Relaxed point defects in AgAl5S8 (P-42m)

Each is one defect in a periodic cell, named by the atoms that it adds and removes. Nearby atoms may have rearranged, and its site needn't be the most stable one. Unless it was free, the lattice is the bulk crystal's, which may come from another functional.

One S vacancy (Ag4Al20S31, charge +2), loosely relaxed in r2SCAN+rVV10:
55
Lattice="10.3576 0 0 0 10.3576 0 0 0 11.1039" pbc="T T T"
Ag 5.146 5.084 0.024
S 6.572 6.594 1.5
S 6.554 1.399 1.596
S 3.693 3.707 1.562
S 8.98 3.883 1.569
S 1.382 6.577 1.59
S 3.863 9.007 1.57
S 9.232 9.248 1.726
Al 5.184 2.636 2.807
Al 2.621 5.205 2.798
Al 7.721 5.26 2.817
Al 5.241 7.746 2.816
Al 7.761 0.072 2.877
Al 0.061 7.781 2.879
Al 9.947 3.026 3.27
Al 3 9.968 3.269
S 3.957 6.424 4.244
S 9.091 6.466 4.246
S 3.924 1.331 4.295
S 1.32 3.937 4.29
S 6.408 3.973 4.255
S 6.458 9.101 4.26
S 9.076 1.314 4.389
S 1.298 9.09 4.402
Al 2.559 2.572 5.638
Al 7.657 2.634 5.625
Al 2.62 7.663 5.626
Al 7.775 7.778 5.569
S 1.222 1.221 6.816
S 6.355 1.234 6.791
S 3.917 3.918 6.814
S 9.076 3.939 6.793
S 1.232 6.354 6.801
S 6.425 6.424 6.773
S 3.941 9.073 6.785
S 9.116 9.119 6.794
Al 7.735 0.003 8.21
Al 10.325 2.589 8.232
Al 7.747 5.203 8.237
Al 5.181 7.732 8.234
Al 10.355 7.738 8.214
Al 2.601 10.335 8.227
Al 5.155 2.584 8.264
Al 2.587 5.158 8.27
S 3.782 1.353 9.498
S 8.892 1.426 9.475
S 1.366 3.759 9.489
S 6.541 3.816 9.478
S 3.822 6.523 9.502
S 8.972 6.565 9.489
S 1.448 8.887 9.455
S 6.567 8.954 9.461
Ag 10.068 10.033 10.698
Ag 5.283 0.03 11.023
Ag 0.08 5.228 11.026

One S vacancy (Ag4Al20S31, charge -2), loosely relaxed in r2SCAN+rVV10:
55
Lattice="10.3576 0 0 0 10.3576 0 0 0 11.1039" pbc="T T T"
Ag 5.188 5.133 0.005
Ag 10.353 5.182 0.034
Ag 5.25 10.327 0.025
S 1.293 1.306 1.642
S 3.796 3.806 1.636
S 8.981 3.8 1.645
S 6.535 6.552 1.62
S 3.796 9.009 1.643
S 9.055 9.065 1.642
S 6.503 1.364 1.708
S 1.353 6.514 1.698
Al 2.608 0.048 2.928
Al 7.785 0.02 2.914
Al 0.034 2.621 2.924
Al 7.737 5.159 2.871
Al 0.014 7.793 2.909
Al 5.145 7.756 2.871
Al 5.053 2.532 2.958
Al 2.517 5.065 2.954
S 6.376 3.934 4.287
S 3.925 6.385 4.277
S 9.078 6.44 4.275
S 6.432 9.087 4.286
S 3.798 1.285 4.374
S 9.097 1.291 4.353
S 1.266 3.814 4.373
S 1.284 9.096 4.357
Al 7.734 7.737 5.55
Al 7.731 2.654 5.562
Al 2.647 7.73 5.561
Al 2.182 2.189 6.236
S 9.003 4.073 6.732
S 4.073 8.995 6.73
S 9.094 9.084 6.736
S 6.419 1.29 6.789
S 1.294 6.407 6.79
S 6.418 6.416 6.838
S 3.821 3.815 6.85
Al 2.708 0.201 7.855
Al 0.211 2.713 7.869
Al 7.821 0.061 8.163
Al 0.056 7.802 8.166
Al 5.151 2.605 8.265
Al 2.621 5.156 8.267
Al 7.778 5.198 8.255
Al 5.199 7.773 8.256
S 9.186 1.432 9.21
S 1.443 9.161 9.202
S 6.611 9.041 9.439
S 3.868 1.298 9.491
S 6.581 3.803 9.503
S 1.325 3.866 9.495
S 3.824 6.57 9.52
S 9.049 6.592 9.454
Ag 0.047 10.348 10.943

One S vacancy (Ag4Al20S31, charge +1, atomic moments summing to 0.3 μB), loosely relaxed in r2SCAN+rVV10:
55
Lattice="10.3576 0 0 0 10.3576 0 0 0 11.1039" pbc="T T T"
Ag 5.156 5.096 0.032
S 3.681 3.699 1.526
S 6.563 6.579 1.531
S 6.548 1.395 1.599
S 8.974 3.863 1.553
S 1.381 6.567 1.595
S 3.845 8.999 1.556
S 9.164 9.182 1.68
Al 5.151 2.625 2.799
Al 2.605 5.168 2.8
Al 7.728 5.219 2.82
Al 5.208 7.748 2.816
Al 7.768 0.063 2.873
Al 0.045 7.783 2.868
Al 3.143 9.821 3.423
Al 9.767 3.198 3.454
S 6.373 3.955 4.243
S 3.939 6.404 4.233
S 9.099 6.46 4.245
S 3.948 1.344 4.309
S 1.333 3.961 4.311
S 6.441 9.113 4.253
S 9.074 1.257 4.378
S 1.248 9.084 4.388
Al 7.78 7.791 5.536
Al 2.578 2.592 5.609
Al 7.692 2.631 5.562
Al 2.611 7.69 5.577
S 1.241 1.237 6.809
S 6.383 1.258 6.792
S 3.929 3.929 6.818
S 9.082 3.933 6.794
S 1.25 6.376 6.804
S 6.446 6.436 6.771
S 3.938 9.073 6.786
S 9.116 9.111 6.799
Al 7.746 0.014 8.202
Al 10.336 2.597 8.223
Al 7.762 5.201 8.232
Al 0.013 7.749 8.212
Al 5.192 7.742 8.225
Al 2.615 10.35 8.217
Al 5.165 2.591 8.253
Al 2.595 5.165 8.26
S 3.8 1.358 9.495
S 8.912 1.429 9.468
S 1.368 3.776 9.483
S 6.543 3.825 9.473
S 3.837 6.526 9.49
S 8.989 6.567 9.478
S 1.455 8.911 9.451
S 6.571 8.969 9.454
Ag 10.062 10.027 10.712
Ag 5.277 0.02 11.043
Ag 0.066 5.219 11.044

One S vacancy (Ag4Al20S31, charge -1, atomic moments summing to 0.4 μB), relaxed in r2SCAN+rVV10:
55
Lattice="10.3576 0 0 0 10.3576 0 0 0 11.1039" pbc="T T T"
Ag 0.005 5.142 0.004
Ag 5.174 5.117 0.002
Ag 5.221 10.344 0.004
S 1.314 1.327 1.644
S 8.989 3.792 1.648
S 6.527 6.54 1.613
S 3.793 9.013 1.643
S 9.035 9.049 1.639
S 6.471 1.359 1.725
S 3.793 3.803 1.668
S 1.342 6.481 1.706
Al 2.587 0.029 2.922
Al 7.77 0.008 2.912
Al 0.021 2.601 2.926
Al 7.737 5.159 2.866
Al 5.15 7.756 2.865
Al 10.356 7.777 2.9
Al 5.068 2.554 2.988
Al 2.539 5.084 2.977
S 9.103 1.268 4.349
S 6.394 3.939 4.313
S 3.93 6.404 4.298
S 9.079 6.425 4.28
S 1.261 9.099 4.344
S 6.422 9.085 4.295
S 3.79 1.268 4.404
S 1.256 3.813 4.404
Al 7.735 7.733 5.54
Al 7.755 2.638 5.556
Al 2.632 7.755 5.553
Al 2.28 2.286 6.041
S 9.064 4.018 6.749
S 4.015 9.058 6.749
S 9.093 9.083 6.731
S 6.429 1.287 6.783
S 3.86 3.853 6.812
S 1.293 6.424 6.787
S 6.427 6.424 6.846
Al 2.645 0.207 7.932
Al 0.21 2.642 7.927
Al 7.815 0.045 8.157
Al 5.179 2.623 8.24
Al 2.637 5.182 8.241
Al 0.041 7.801 8.165
Al 7.803 5.194 8.255
Al 5.19 7.796 8.254
S 9.19 1.402 9.228
S 1.414 9.168 9.23
S 1.361 3.838 9.442
S 6.599 9.051 9.446
S 3.848 1.344 9.456
S 6.59 3.803 9.496
S 3.822 6.575 9.512
S 9.057 6.586 9.466
Ag 0.036 10.346 10.999

One Ag vacancy (Ag3Al20S32, charge -1), relaxed in r2SCAN+rVV10:
55
Lattice="10.3576 0 0 0 10.3576 0 0 0 11.1039" pbc="T T T"
S 1.265 1.275 1.573
S 6.532 1.357 1.639
S 3.811 3.819 1.632
S 9.006 3.827 1.643
S 1.345 6.54 1.647
S 6.538 6.548 1.631
S 3.816 9.011 1.646
S 9.08 9.094 1.577
Al 2.537 0.031 2.847
Al 0.024 2.55 2.848
Al 10.325 7.819 2.847
Al 7.804 10.337 2.849
Al 5.173 2.584 2.879
Al 2.577 5.18 2.88
Al 7.772 5.184 2.878
Al 5.177 7.781 2.879
S 3.915 1.253 4.292
S 9.096 1.262 4.302
S 1.249 3.921 4.301
S 6.426 3.933 4.305
S 3.925 6.433 4.3
S 9.104 6.444 4.292
S 1.257 9.101 4.311
S 6.437 9.108 4.301
Al 2.59 2.591 5.545
Al 7.767 2.591 5.544
Al 2.586 7.77 5.549
Al 7.766 7.767 5.546
S 1.268 1.261 6.791
S 6.444 1.253 6.801
S 3.926 3.927 6.797
S 9.106 3.915 6.8
S 1.253 6.448 6.811
S 6.431 6.43 6.799
S 3.909 9.103 6.809
S 9.097 9.089 6.79
Al 7.816 0.025 8.248
Al 10.329 2.54 8.248
Al 5.179 2.579 8.222
Al 2.586 5.187 8.225
Al 7.78 5.178 8.223
Al 5.172 7.774 8.225
Al 0.021 7.813 8.264
Al 2.549 10.339 8.262
S 1.363 3.807 9.445
S 6.551 8.994 9.449
S 9.087 1.268 9.523
S 3.826 1.355 9.471
S 6.559 3.798 9.463
S 9.005 6.533 9.468
S 3.81 6.55 9.482
S 1.27 9.091 9.524
Ag 0.033 5.151 11.092
Ag 5.207 5.151 11.09
Ag 5.208 10.326 11.096

One interstitial S atom (Ag4Al20S33, charge -2), relaxed in r2SCAN+rVV10:
57
Lattice="10.3576 0 0 0 10.3576 0 0 0 11.1039" pbc="T T T"
Ag 10.338 5.15 0.054
Ag 5.172 10.292 0.057
Ag 0.181 0.138 0.193
S 1.853 1.874 0.828
S 6.561 1.37 1.597
S 4.045 4.054 1.62
S 1.362 6.577 1.603
S 9.01 3.74 1.663
S 6.634 6.66 1.683
S 3.711 9.031 1.67
S 9.131 9.142 1.789
Al 2.749 0.558 2.454
Al 0.534 2.77 2.453
Al 5.322 2.729 2.856
Al 7.821 5.18 2.898
Al 2.717 5.328 2.856
Al 5.156 7.845 2.902
Al 7.738 0.075 2.995
Al 0.07 7.758 3
S 0.987 1.011 3.722
S 4.133 1.348 4.174
S 1.337 4.146 4.181
S 6.412 4.063 4.342
S 4.051 6.424 4.336
S 9.08 6.401 4.339
S 6.385 9.091 4.349
S 8.713 1.236 4.566
S 1.229 8.735 4.576
Al 2.304 2.313 5.183
Al 7.73 7.739 5.564
Al 7.526 2.602 5.669
Al 2.597 7.539 5.669
S 3.746 3.744 6.742
S 6.404 6.4 6.848
S 1.194 1.183 6.903
S 6.27 1.207 6.926
S 9.012 3.865 6.853
S 1.213 6.275 6.927
S 3.873 9.007 6.863
S 9.029 9.031 6.881
Al 5.01 2.564 8.229
Al 2.569 5.012 8.23
Al 10.28 2.507 8.26
Al 7.727 5.133 8.27
Al 5.127 7.711 8.277
Al 10.316 7.689 8.276
Al 2.52 10.284 8.267
Al 7.688 10.317 8.277
S 3.784 1.255 9.504
S 8.944 1.277 9.539
S 1.254 3.776 9.489
S 6.455 3.76 9.455
S 3.767 6.437 9.476
S 8.929 6.495 9.54
S 1.288 8.938 9.533
S 6.497 8.919 9.533
Ag 5.426 5.376 11.046

One interstitial S atom (Ag4Al20S33, charge -1, atomic moments summing to 0.7 μB), relaxed in r2SCAN+rVV10:
57
Lattice="10.3576 0 0 0 10.3576 0 0 0 11.1039" pbc="T T T"
Ag 10.313 5.18 0.029
Ag 5.108 0.002 0.067
Ag 0.169 0.116 0.114
S 1.6 1.901 1.07
S 6.595 1.386 1.541
S 4.01 4.003 1.616
S 3.705 8.976 1.621
S 9.002 3.801 1.665
S 1.353 6.532 1.656
S 6.605 6.66 1.652
S 9.141 9.116 1.736
Al 2.947 0.575 2.365
Al 0.152 2.503 2.787
Al 5.396 2.773 2.823
Al 7.743 0.044 2.905
Al 2.622 5.187 2.89
Al 7.8 5.211 2.876
Al 5.153 7.825 2.885
Al 0.019 7.723 2.97
S 1.281 0.659 3.805
S 4.255 1.366 4.133
S 8.876 1.388 4.316
S 1.277 3.944 4.263
S 6.431 4.096 4.35
S 3.951 6.443 4.311
S 9.063 6.397 4.342
S 6.415 9.114 4.318
S 0.967 8.727 4.727
Al 2.445 2.255 5.269
Al 7.639 2.657 5.612
Al 7.731 7.753 5.572
Al 2.591 7.626 5.668
S 3.782 3.735 6.724
S 6.373 1.235 6.845
S 6.39 6.42 6.833
S 3.88 9.079 6.837
S 1.189 1.198 6.922
S 9.063 3.902 6.857
S 1.227 6.308 6.902
S 8.995 9.071 6.902
Al 5.071 2.566 8.199
Al 2.581 5.02 8.213
Al 10.298 2.543 8.296
Al 7.728 5.161 8.259
Al 5.127 7.742 8.259
Al 10.317 7.71 8.27
Al 2.525 10.312 8.291
Al 7.688 10.343 8.304
S 6.477 3.771 9.445
S 3.774 6.453 9.446
S 3.776 1.328 9.509
S 1.295 3.792 9.52
S 8.917 6.532 9.531
S 1.316 8.931 9.535
S 6.453 8.972 9.54
S 8.94 1.315 9.554
Ag 5.372 5.343 11.04

One interstitial Al atom (Ag4Al21S32, charge +3), relaxed in r2SCAN+rVV10:
57
Lattice="10.3576 0 0 0 10.3576 0 0 0 11.1039" pbc="T T T"
Al 2.608 2.569 0.03
Ag 10.277 5.257 0.1
Ag 5.345 10.188 0.091
S 1.344 1.322 1.52
S 3.855 3.832 1.52
S 6.596 1.354 1.606
S 8.951 3.795 1.607
S 1.382 6.582 1.607
S 3.823 8.937 1.607
S 6.552 6.529 1.654
S 9.005 8.982 1.653
Al 5.263 2.519 2.891
Al 10.295 2.636 2.888
Al 2.54 5.238 2.888
Al 7.78 5.182 2.905
Al 5.207 7.759 2.904
Al 10.351 7.753 2.904
Al 2.658 10.271 2.891
Al 7.776 10.329 2.902
S 9.148 1.235 4.306
S 3.919 1.258 4.268
S 1.282 3.893 4.273
S 6.421 3.908 4.317
S 3.94 6.387 4.305
S 9.133 6.401 4.331
S 1.269 9.112 4.316
S 6.434 9.102 4.339
Al 2.603 2.574 5.575
Al 7.79 2.571 5.568
Al 2.606 7.746 5.569
Al 7.784 7.749 5.569
S 6.435 1.232 6.832
S 9.149 3.899 6.838
S 1.278 6.386 6.838
S 6.442 6.396 6.811
S 3.945 9.1 6.832
S 9.137 9.092 6.81
S 1.29 1.252 6.884
S 3.925 3.887 6.883
Al 7.789 5.177 8.247
Al -0.001 7.747 8.246
Al 5.212 7.738 8.248
Al 7.797 10.324 8.248
Al 10.299 2.509 8.267
Al 5.267 2.618 8.257
Al 2.668 5.235 8.267
Al 2.559 10.267 8.256
S 6.631 3.762 9.529
S 9.001 6.534 9.505
S 1.415 8.904 9.529
S 6.588 8.947 9.486
S 3.864 1.313 9.64
S 8.961 1.353 9.557
S 1.36 3.817 9.63
S 3.824 6.574 9.557
Ag 5.35 5.249 11.016
Ag 10.286 10.186 11.017

One interstitial Al atom (Ag4Al21S32, charge +2, atomic moments summing to 0.4 μB), relaxed in r2SCAN+rVV10:
57
Lattice="10.3576 0 0 0 10.3576 0 0 0 11.1039" pbc="T T T"
Al 2.41 2.766 0.124
Ag 10.337 5.197 0.065
Ag 5.287 10.248 0.07
S 1.358 1.238 1.634
S 6.607 1.334 1.621
S 3.938 3.819 1.633
S 8.99 3.782 1.624
S 1.394 6.545 1.625
S 3.844 8.928 1.62
S 6.567 6.519 1.655
S 9.016 8.968 1.654
Al 5.295 2.511 2.928
Al 10.328 2.597 2.903
Al 2.58 5.207 2.903
Al 7.791 5.16 2.902
Al 0.016 7.743 2.903
Al 5.219 7.744 2.908
Al 2.666 10.239 2.929
Al 7.791 10.315 2.908
S 3.954 1.223 4.288
S 9.131 1.229 4.325
S 1.294 3.882 4.289
S 6.438 3.913 4.336
S 3.947 6.403 4.325
S 9.131 6.403 4.322
S 1.264 9.096 4.336
S 6.444 9.09 4.342
Al 2.627 2.55 5.561
Al 7.761 2.56 5.577
Al 7.792 7.743 5.574
Al 2.616 7.773 5.577
S 1.304 1.217 6.836
S 3.959 3.872 6.836
S 9.111 3.916 6.78
S 1.261 6.424 6.781
S 6.449 6.404 6.821
S 9.13 9.086 6.821
S 6.416 1.23 6.859
S 3.947 9.118 6.858
Al 10.3 2.531 8.153
Al 2.646 5.233 8.153
Al 7.793 5.168 8.248
Al 0.009 7.742 8.247
Al 5.225 2.608 8.292
Al 5.208 7.742 8.252
Al 2.569 10.31 8.291
Al 7.792 10.326 8.252
S 1.284 3.892 9.378
S 9.007 1.359 9.5
S 6.621 3.765 9.53
S 3.819 6.527 9.5
S 9.004 6.531 9.505
S 1.412 8.914 9.53
S 6.567 8.968 9.5
S 3.776 1.4 9.672
Ag 5.31 5.234 11.036
Ag 10.301 10.225 11.037

S in place of one Ag atom (Ag3Al20S33, charge +1), loosely relaxed in r2SCAN+rVV10:
56
Lattice="10.3576 0 0 0 10.3576 0 0 0 11.1039" pbc="T T T"
S 10.348 0.012 0.771
S 3.756 3.763 1.544
S 6.592 6.603 1.544
S 6.526 1.37 1.575
S 8.988 3.832 1.578
S 1.358 6.534 1.578
S 3.821 8.998 1.575
S 1.269 1.278 1.816
S 9.08 9.091 1.815
Al 5.168 2.615 2.816
Al 2.605 5.174 2.814
Al 7.741 5.192 2.815
Al 5.181 7.753 2.814
Al 7.644 0.127 2.983
Al 10.231 2.713 2.985
Al 0.116 7.656 2.984
Al 2.702 10.24 2.984
S 6.402 3.956 4.244
S 3.946 6.411 4.235
S 3.951 1.284 4.276
S 1.28 3.951 4.279
S 9.072 6.409 4.277
S 6.406 9.079 4.277
S 9.057 1.301 4.35
S 1.292 9.065 4.359
Al 2.61 2.611 5.557
Al 7.7 2.655 5.587
Al 2.651 7.707 5.591
Al 7.743 7.749 5.557
S 1.265 1.26 6.72
S 9.097 9.091 6.721
S 6.392 1.259 6.763
S 3.946 3.943 6.789
S 9.096 3.966 6.761
S 1.265 6.392 6.771
S 6.412 6.412 6.788
S 3.963 9.094 6.774
Al 7.788 0.014 8.168
Al 5.167 2.583 8.231
Al 10.345 2.573 8.166
Al 2.598 5.181 8.234
Al 7.768 5.185 8.229
Al 0.011 7.781 8.174
Al 5.182 7.765 8.234
Al 2.572 10.346 8.176
S 9.036 1.325 9.389
S 3.786 1.355 9.45
S 1.373 3.775 9.429
S 9.002 6.564 9.445
S 1.321 9.034 9.383
S 6.588 8.986 9.434
S 6.566 3.786 9.466
S 3.801 6.561 9.491
Ag 0.026 5.15 11.009
Ag 5.206 10.331 11.008
Ag 5.207 5.151 11.067

S in place of one Al atom (Ag4Al19S33, charge +1), relaxed in r2SCAN+rVV10:
56
Lattice="10.3576 0 0 0 10.3576 0 0 0 11.1039" pbc="T T T"
S 9.15 3.748 1.436
S 1.183 1.475 1.47
S 6.588 1.399 1.625
S 3.753 3.788 1.624
S 6.556 6.493 1.582
S 3.76 9.076 1.589
S 1.349 6.527 1.661
S 8.979 9.021 1.667
S 10.329 2.611 2.658
Al 5.171 2.595 2.844
Al 5.161 7.782 2.816
Al 2.552 0.029 2.913
Al 2.614 5.184 2.947
Al 7.772 5.171 2.889
Al 10.347 7.775 2.891
Al 7.716 0.002 2.956
S 3.879 1.294 4.267
S 6.467 3.898 4.265
S 9.103 6.408 4.29
S 3.97 6.485 4.276
S 1.231 9.132 4.309
S 6.364 9.059 4.292
S 8.975 1.039 4.488
S 1.368 4.141 4.493
Al 7.73 7.742 5.547
Al 7.733 2.517 5.581
Al 2.62 2.674 5.587
Al 2.613 7.793 5.55
S 6.354 1.247 6.847
S 1.29 1.268 6.778
S 9.074 3.91 6.78
S 6.419 6.412 6.817
S 1.274 6.471 6.816
S 3.935 9.116 6.817
S 9.075 9.068 6.802
S 3.999 3.94 6.855
Al 2.604 0.031 8.233
Al 10.35 2.581 8.176
Al 2.615 5.192 8.226
Al 7.771 5.168 8.234
Al 5.17 7.76 8.249
Al 10.351 7.779 8.238
Al 7.735 10.346 8.215
Al 5.181 2.594 8.314
S 8.99 1.355 9.442
S 1.37 3.795 9.433
S 3.79 1.375 9.545
S 6.596 3.799 9.53
S 3.8 6.553 9.515
S 8.983 6.556 9.492
S 1.384 9.002 9.481
S 6.557 8.968 9.491
Ag 0.138 5.285 11.012
Ag 10.253 10.224 11.041
Ag 5.256 0.01 11.097
Ag 5.149 5.108 11.092

Ag in place of one S atom (Ag5Al20S31, charge +1), relaxed in r2SCAN+rVV10:
56
Lattice="10.3576 0 0 0 10.3576 0 0 0 11.1039" pbc="T T T"
Ag 0.315 0.336 0.689
Ag 2.15 2.201 0.872
S 9.022 9.03 1.547
S 6.506 1.325 1.602
S 8.932 3.772 1.55
S 3.866 3.878 1.626
S 1.319 6.521 1.602
S 6.53 6.55 1.65
S 3.753 8.957 1.553
Al 0.008 2.467 2.641
Al 2.455 0.025 2.656
Al 5.199 2.543 2.895
Al 2.53 5.208 2.897
Al 7.766 5.154 2.868
Al 5.134 7.785 2.87
Al 10.325 7.757 2.856
Al 7.743 10.33 2.855
S 3.81 1.215 4.176
S 9.134 1.224 4.209
S 1.204 3.81 4.174
S 1.212 9.143 4.226
S 6.437 3.896 4.309
S 3.885 6.447 4.306
S 9.096 6.424 4.287
S 6.417 9.103 4.296
Al 2.534 2.541 5.52
Al 7.824 2.562 5.528
Al 2.552 7.826 5.536
Al 7.769 7.771 5.559
S 1.234 1.23 6.829
S 6.488 1.239 6.812
S 3.884 3.886 6.764
S 9.139 3.891 6.818
S 6.433 6.425 6.793
S 1.238 6.488 6.831
S 3.89 9.131 6.823
S 9.109 9.102 6.824
Al 5.187 2.588 8.201
Al 2.598 5.193 8.21
Al 7.785 5.178 8.219
Al 5.171 7.77 8.217
Al 7.816 0.004 8.296
Al 10.334 2.539 8.283
Al 0.003 7.817 8.316
Al 2.547 10.341 8.292
S 3.821 1.371 9.503
S 1.39 3.791 9.491
S 6.566 3.785 9.452
S 8.991 6.532 9.498
S 3.795 6.557 9.476
S 6.552 8.969 9.471
S 9.092 1.282 9.623
S 1.281 9.107 9.627
Ag 5.291 5.236 11.025
Ag 10.353 5.106 11.088
Ag 5.175 10.279 11.082

Ag in place of one S atom (Ag5Al20S31, charge -1), relaxed in r2SCAN+rVV10:
56
Lattice="10.3576 0 0 0 10.3576 0 0 0 11.1039" pbc="T T T"
Ag 0.377 0.332 1.009
Ag 2.17 2.161 1.139
S 8.735 3.932 1.508
S 3.942 8.721 1.515
S 6.491 1.316 1.628
S 1.306 6.507 1.634
S 9.015 9.033 1.584
S 3.861 3.888 1.653
S 6.562 6.559 1.663
Al 10.274 2.591 2.423
Al 2.597 10.26 2.395
Al 7.772 0.012 2.89
Al 5.163 2.526 2.917
Al 2.509 5.182 2.936
Al 7.722 5.199 2.932
Al 5.21 7.714 2.945
Al 10.353 7.788 2.884
S 3.85 1.193 4.207
S 9.102 1.311 4.209
S 1.302 9.122 4.203
S 1.189 3.886 4.251
S 6.394 3.907 4.335
S 3.899 6.409 4.346
S 9.101 6.44 4.32
S 6.437 9.105 4.332
Al 2.537 2.544 5.452
Al 7.787 2.564 5.517
Al 2.557 7.81 5.522
Al 7.786 7.785 5.573
S 1.244 1.24 6.795
S 6.458 1.242 6.805
S 3.879 3.873 6.759
S 9.105 3.897 6.803
S 6.436 6.436 6.794
S 1.243 6.472 6.809
S 3.889 9.116 6.821
S 9.123 9.12 6.797
Al 10.335 2.539 8.242
Al 5.164 2.575 8.188
Al 2.588 5.174 8.18
Al 7.779 5.172 8.212
Al 5.162 7.775 8.213
Al 7.812 0.022 8.255
Al 0.016 7.813 8.268
Al 2.533 10.346 8.266
S 1.36 3.815 9.447
S 6.533 3.8 9.439
S 6.549 8.988 9.442
S 9.087 1.279 9.55
S 3.822 1.355 9.48
S 3.799 6.533 9.454
S 8.996 6.536 9.46
S 1.264 9.094 9.562
Ag 10.339 5.11 11.097
Ag 5.278 5.239 11.067
Ag 5.155 10.277 11.094

Ag in place of one S atom (Ag5Al20S31, charge -3), relaxed in r2SCAN+rVV10:
56
Lattice="10.3576 0 0 0 10.3576 0 0 0 11.1039" pbc="T T T"
Ag 10.257 5.031 0.102
Ag 5.068 10.204 0.109
Ag 0.399 0.403 1.204
Ag 2.185 2.195 1.234
S 6.659 6.675 1.387
S 6.523 1.384 1.554
S 1.362 6.538 1.566
S 9.058 9.077 1.595
S 3.886 3.911 1.671
S 8.659 4.102 1.772
S 4.088 8.658 1.781
Al 2.685 10.224 2.447
Al 10.219 2.699 2.479
Al 7.805 0.102 2.866
Al 5.22 2.544 2.923
Al 2.52 5.232 2.934
Al 0.077 7.823 2.871
Al 7.558 5.577 3.11
Al 5.574 7.562 3.12
S 3.87 1.22 4.206
S 9.132 1.356 4.23
S 1.208 3.89 4.24
S 1.339 9.152 4.228
S 9.352 6.482 4.327
S 6.479 9.363 4.324
S 6.338 3.891 4.378
S 3.878 6.352 4.373
Al 7.485 7.49 5.161
Al 2.536 2.538 5.446
Al 7.727 2.547 5.503
Al 2.538 7.745 5.499
S 8.929 8.923 6.715
S 1.227 1.221 6.769
S 6.416 1.222 6.815
S 3.834 3.827 6.831
S 9.046 3.875 6.812
S 1.227 6.426 6.818
S 3.872 9.047 6.819
S 6.356 6.347 6.879
Al 5.141 2.51 8.226
Al 10.278 2.491 8.213
Al 2.523 5.146 8.218
Al 5.14 7.712 8.247
Al 10.255 7.783 8.181
Al 2.496 10.285 8.23
Al 7.787 10.259 8.17
Al 7.717 5.139 8.251
S 9.047 1.185 9.474
S 3.783 1.265 9.483
S 6.513 3.718 9.485
S 1.267 3.777 9.456
S 3.732 6.503 9.49
S 8.994 6.467 9.474
S 1.189 9.039 9.475
S 6.475 8.993 9.459
Ag 5.27 5.23 11.052

Ag in place of one S atom (Ag5Al20S31, charge -4, atomic moments summing to 0.2 μB), relaxed in r2SCAN+rVV10:
56
Lattice="10.3576 0 0 0 10.3576 0 0 0 11.1039" pbc="T T T"
Ag 10.279 5.022 0.142
Ag 5.064 10.225 0.122
Ag 0.375 0.41 1.235
Ag 2.184 2.208 1.233
S 6.639 6.677 1.399
S 6.525 1.398 1.556
S 1.376 6.567 1.55
S 9.035 9.065 1.58
S 3.898 3.919 1.674
S 8.622 4.113 1.763
S 4.094 8.661 1.781
Al 10.212 2.715 2.427
Al 2.673 10.232 2.408
Al 7.834 0.132 2.848
Al 0.1 7.862 2.844
Al 5.203 2.537 2.929
Al 2.486 5.209 2.913
Al 7.547 5.58 3.119
Al 5.56 7.568 3.134
S 3.854 1.226 4.221
S 9.138 1.375 4.234
S 1.201 3.874 4.235
S 1.352 9.16 4.227
S 9.358 6.508 4.304
S 6.501 9.372 4.308
S 6.345 3.874 4.386
S 3.843 6.354 4.362
Al 7.49 7.498 5.161
Al 7.732 2.533 5.533
Al 2.536 2.552 5.481
Al 2.521 7.75 5.523
S 8.927 8.916 6.72
S 1.231 1.208 6.77
S 6.412 1.209 6.827
S 3.853 3.832 6.841
S 9.047 3.876 6.819
S 1.221 6.405 6.818
S 3.891 9.036 6.818
S 6.362 6.343 6.882
Al 5.134 2.503 8.22
Al 10.292 2.492 8.201
Al 2.519 5.131 8.21
Al 5.149 7.71 8.247
Al 10.263 7.771 8.172
Al 2.493 10.267 8.21
Al 7.791 10.26 8.171
Al 7.719 5.131 8.253
S 9.061 1.183 9.472
S 3.774 1.25 9.475
S 6.517 3.705 9.492
S 1.276 3.768 9.474
S 9.01 6.45 9.479
S 3.737 6.494 9.484
S 1.195 9.02 9.477
S 6.481 8.991 9.474
Ag 5.271 5.226 11.049

Ag in place of one Al atom (Ag5Al19S32, charge -2), relaxed in r2SCAN+rVV10:
56
Lattice="10.3576 0 0 0 10.3576 0 0 0 11.1039" pbc="T T T"
Ag 0.024 5.149 0
Ag 5.211 10.321 0.003
S 1.332 1.347 1.625
S 6.585 1.372 1.57
S 3.828 3.842 1.626
S 8.937 3.817 1.572
S 6.528 6.546 1.636
S 1.359 6.594 1.57
S 3.801 8.949 1.57
S 8.99 9 1.637
Al 5.15 2.524 2.85
Al 2.651 0.027 2.851
Al 7.765 0.022 2.869
Al 0.015 2.666 2.854
Al 2.508 5.16 2.853
Al 7.752 5.164 2.868
Al 0.013 7.777 2.87
Al 5.15 7.769 2.87
S 4.066 1.11 4.179
S 1.105 4.07 4.194
S 9.098 1.279 4.276
S 6.429 3.903 4.286
S 3.899 6.43 4.276
S 9.087 6.443 4.286
S 1.267 9.109 4.284
S 6.435 9.098 4.295
Ag 2.588 2.581 5.535
Al 2.585 7.768 5.543
Al 7.764 7.768 5.545
Al 7.765 2.588 5.552
S 6.431 1.271 6.82
S 9.108 3.898 6.818
S 1.281 6.428 6.817
S 6.444 6.439 6.805
S 3.899 9.097 6.819
S 9.093 9.088 6.806
S 1.117 1.107 6.912
S 4.065 4.057 6.91
Al 7.768 0.02 8.231
Al 0.019 2.507 8.248
Al 2.665 5.152 8.247
Al 7.777 5.159 8.229
Al 0.016 7.754 8.229
Al 5.158 7.766 8.231
Al 2.521 0.021 8.252
Al 5.155 2.655 8.25
S 3.836 1.341 9.483
S 8.941 1.367 9.54
S 1.358 3.814 9.466
S 6.609 3.794 9.523
S 8.996 6.535 9.47
S 3.808 6.59 9.535
S 1.382 8.923 9.521
S 6.555 8.981 9.455
Ag 5.207 5.158 11.07
Ag 0.018 10.323 11.071
